Relaxed structures: Fd-3m ZnGa2O4(111) on P63/mmc K3Bi(0001)

2 cells of ZnGa2O4(111) on 2 of K3Bi(0001), with [1-10] along [11-20]; the film is strained by +4.1% and +4.1% in the plane and −2.5% along its normal. The learned potential PET-MAD placed the film on the substrate, for up to three pairs of terminations. DFT then relaxed up to 6 Å on each side of the interface, with the rest of the substrate held and the rest of the film rigid, and the same atoms of each slab alone.

The interface (10 Bi, 32 Ga, 30 K, 64 O and 16 Zn atoms), relaxed in r2SCAN+rVV10:
152
Lattice="6.1286 0 0 0 10.615 0 0 0 60.48" pbc="T T F"
K 0.005 3.541 7.812
K 3.07 8.849 7.812
Bi 3.071 1.774 9.579
Bi 0.007 7.082 9.579
K 0.007 0.003 9.652
K 3.071 5.31 9.652
K 6.125 3.537 11.459
K 3.061 8.845 11.459
K 3.064 1.769 13.263
K 0 7.077 13.263
K 0 0 15.078
Bi 0 3.538 15.078
K 3.064 5.308 15.078
Bi 3.064 8.846 15.078
K 3.064 1.769 16.893
K 0 7.077 16.893
K 0 3.538 18.692
K 3.064 8.846 18.692
K 0 0 20.506
Bi 3.064 1.769 20.506
K 3.064 5.308 20.506
Bi 0 7.077 20.506
K 0 3.538 22.321
K 3.064 8.846 22.321
K 3.064 1.769 24.12
K 0 7.077 24.12
K 0 0 25.935
Bi 0 3.538 25.935
K 3.064 5.308 25.935
Bi 3.064 8.846 25.935
K 3.064 1.769 27.749
K 0 7.077 27.749
K 6.068 3.714 29.744
K 3.026 8.586 29.926
K 6.053 0.108 31.011
Bi 2.917 1.862 31.059
Bi 0.004 7.154 31.749
K 2.177 4.525 33.304
K 5.291 2.977 33.536
K 3.133 10.007 33.49
Ga 0.635 7.519 34.28
O 2.098 6.712 35.417
O 0.791 9.082 35.45
O 3.809 3.926 35.547
Zn 0.728 0.429 35.557
O 2.379 1.314 35.577
O 5.241 1.361 35.578
O 0.74 3.969 35.597
Zn 3.834 5.819 35.581
O 5.515 6.738 35.555
O 3.848 9.242 35.717
Ga 2.29 3.051 36.51
Ga 3.821 0.458 36.581
Ga 5.326 3.077 36.612
Ga 0.762 5.684 36.641
Ga 2.32 8.406 36.663
Ga 5.34 8.414 36.7
O 3.814 2.219 37.626
O 0.784 7.517 37.626
O 0.759 2.389 37.746
O 2.138 4.785 37.728
O 5.505 4.779 37.747
O 3.819 7.618 37.751
O 2.435 10.06 37.774
O 5.237 10.066 37.777
Zn 0.776 0.47 38.381
Zn 3.815 5.685 38.391
Ga 0.775 3.951 38.972
Ga 3.824 9.296 38.998
Zn 3.829 2.208 39.603
Zn 0.77 7.505 39.625
O 3.834 0.255 40.215
O 2.143 3.176 40.212
O 5.518 3.172 40.215
O 0.77 5.562 40.215
O 2.454 8.479 40.215
O 5.207 8.483 40.212
O 0.77 0.43 40.3
O 3.835 5.738 40.3
Ga 0.769 2.2 41.322
Ga 2.298 4.856 41.323
Ga 5.363 4.854 41.321
Ga 3.833 7.508 41.322
Ga 2.299 10.161 41.321
Ga 5.362 10.164 41.323
O 0.766 3.972 42.343
O 3.83 9.28 42.343
O 2.146 1.23 42.43
O 5.522 1.227 42.43
O 3.829 4.147 42.429
O 2.458 6.534 42.43
O 5.21 6.538 42.43
O 0.765 9.454 42.429
Zn 3.833 2.2 43.018
Zn 0.769 7.508 43.018
Ga 0.768 0.432 43.663
Ga 3.832 5.739 43.663
Zn 0.768 3.97 44.306
Zn 3.832 9.278 44.306
O 0.77 2.024 44.897
O 2.454 4.941 44.897
O 5.207 4.945 44.895
O 3.834 7.332 44.897
O 5.518 10.248 44.897
O 2.143 10.252 44.895
O 3.835 2.199 44.983
O 0.77 7.507 44.983
Ga 2.298 1.318 46.005
Ga 5.363 1.315 46.004
Ga 3.833 3.97 46.004
Ga 2.299 6.623 46.004
Ga 5.362 6.625 46.005
Ga 0.769 9.277 46.004
O 0.766 0.434 47.025
O 3.83 5.741 47.025
O 3.829 0.608 47.111
O 2.458 2.996 47.113
O 5.21 3 47.112
O 0.765 5.916 47.111
O 2.146 8.307 47.112
O 5.522 8.303 47.113
Zn 3.833 9.292 47.723
Zn 0.769 3.956 47.78
Ga 0.768 7.449 48.334
Ga 3.832 2.26 48.359
Zn 0.768 0.492 48.952
Zn 3.835 5.679 48.975
O 2.442 1.366 49.529
O 5.221 1.366 49.529
O 2.188 6.74 49.533
O 5.48 6.74 49.538
O 3.833 3.784 49.581
O 0.768 9.159 49.583
O 0.769 3.994 49.719
O 3.831 9.3 49.841
Ga 3.829 0.577 50.578
Ga 2.216 8.314 50.634
Ga 5.452 8.314 50.639
Ga 2.291 3.135 50.844
Ga 5.373 3.134 50.843
Ga 0.77 5.683 50.88
O 3.833 2.156 51.646
O 0.771 7.513 51.635
O 0.769 2.307 51.712
O 2.208 4.823 51.771
O 5.456 4.823 51.767
O 3.838 7.636 51.941
Zn 0.767 0.528 52.036
Zn 3.833 5.637 52.007
O 5.306 10.044 51.994
O 2.365 10.052 51.996
Ga 3.835 9.285 52.669

The strained slab of Fd-3m ZnGa2O4(111) alone (32 Ga, 64 O and 16 Zn atoms), relaxed in r2SCAN+rVV10:
112
Lattice="6.1286 0 0 0 10.615 0 0 0 32" pbc="T T F"
Ga 0.766 7.501 6.989
Zn 3.831 5.656 7.637
Zn 0.767 0.523 7.686
O 2.233 6.735 7.663
O 5.426 6.739 7.661
O 0.769 9.146 7.731
O 2.387 1.349 7.908
O 5.277 1.349 7.907
O 3.832 3.874 7.953
O 0.767 4.019 8.011
O 3.831 9.275 8.024
Ga 3.832 0.489 8.794
Ga 2.309 3.045 8.826
Ga 5.355 3.045 8.826
Ga 2.385 8.472 9.03
Ga 5.275 8.471 9.03
Ga 0.769 5.592 9.09
O 0.766 7.481 9.829
O 3.832 2.181 9.945
O 0.767 2.389 10.085
O 2.16 4.796 10.131
O 5.505 4.797 10.132
O 3.83 7.624 10.076
O 2.417 10.046 10.13
O 5.246 10.046 10.128
Zn 0.767 0.492 10.691
Zn 3.832 5.677 10.713
Ga 0.766 3.91 11.31
Ga 3.831 9.333 11.335
Zn 3.83 2.211 11.889
Zn 0.766 7.492 11.946
O 2.143 3.173 12.549
O 5.207 8.48 12.549
O 3.834 0.252 12.552
O 0.77 0.427 12.637
O 5.518 3.169 12.551
O 0.77 5.559 12.552
O 3.834 5.735 12.637
O 2.453 8.476 12.551
Ga 0.769 2.197 13.658
Ga 2.298 4.853 13.659
Ga 5.363 4.851 13.658
Ga 3.833 7.505 13.658
Ga 2.299 10.158 13.658
Ga 5.362 10.161 13.659
O 0.765 3.969 14.679
O 3.83 9.277 14.679
O 2.145 1.228 14.766
O 5.522 1.224 14.767
O 3.829 4.144 14.766
O 2.458 6.531 14.767
O 5.21 6.535 14.766
O 0.764 9.451 14.766
Zn 3.833 2.197 15.355
Zn 0.768 7.505 15.355
Ga 0.767 0.429 16
Ga 3.832 5.736 16
Zn 0.767 3.967 16.642
Zn 3.832 9.275 16.642
O 0.77 2.021 17.234
O 2.453 4.938 17.234
O 5.207 4.942 17.231
O 3.834 7.329 17.234
O 2.143 10.249 17.231
O 5.518 10.245 17.234
O 3.834 2.196 17.319
O 0.77 7.504 17.319
Ga 2.298 1.315 18.342
Ga 5.363 1.312 18.34
Ga 3.833 3.966 18.341
Ga 2.299 6.62 18.34
Ga 5.362 6.622 18.342
Ga 0.769 9.274 18.341
O 0.765 0.431 19.361
O 3.829 0.605 19.448
O 2.458 2.993 19.449
O 5.21 2.997 19.449
O 3.83 5.738 19.361
O 0.764 5.913 19.448
O 2.145 8.304 19.449
O 5.522 8.3 19.449
Zn 0.769 3.953 20.116
Zn 3.833 9.289 20.059
Ga 3.832 2.257 20.696
Ga 0.768 7.446 20.671
Zn 0.768 0.489 21.288
Zn 3.834 5.676 21.312
O 2.442 1.363 21.866
O 5.22 1.363 21.866
O 3.832 3.781 21.918
O 2.188 6.737 21.869
O 5.48 6.737 21.875
O 0.768 9.156 21.92
O 0.769 3.991 22.055
O 3.831 9.297 22.178
Ga 3.829 0.574 22.915
Ga 2.216 8.311 22.971
Ga 5.452 8.311 22.976
Ga 2.291 3.132 23.18
Ga 5.373 3.131 23.18
Ga 0.77 5.68 23.217
O 3.832 2.153 23.982
O 0.768 2.304 24.048
O 0.771 7.51 23.972
O 2.208 4.82 24.107
O 5.456 4.82 24.104
Zn 3.833 5.634 24.344
O 3.837 7.633 24.278
O 2.365 10.049 24.332
O 5.306 10.041 24.33
Zn 0.767 0.525 24.373
Ga 3.834 9.282 25.006
